Relaxed structures from a DFT study of gaseous WOS; name: oxosulfidotungsten

They can include metastable forms and fragments. An ion may have rearranged or come apart. Learned potentials proposed many of the starting structures.

The neutral form of WOS (1 O, 1 S and 1 W atoms, singlet), relaxed in ωB97X-D3(BJ):
3
pbc="F F F"
W -0.08 0.655 -0.329
O -0.674 0.525 1.236
S 0.753 -1.18 -0.907

The cation of WOS (1 O, 1 S and 1 W atoms, charge +1, doublet), relaxed in ωB97X-D3(BJ):
3
pbc="F F F"
W -0.133 0.748 -0.119
O 1.412 0.16 -0.223
S -1.28 -0.908 0.342

The anion of WOS (1 O, 1 S and 1 W atoms, charge -1, quartet), relaxed in ωB97X-D3(BJ):
3
pbc="F F F"
W -0.097 0.502 -0.194
O -0.769 0.717 1.387
S 0.866 -1.22 -1.194
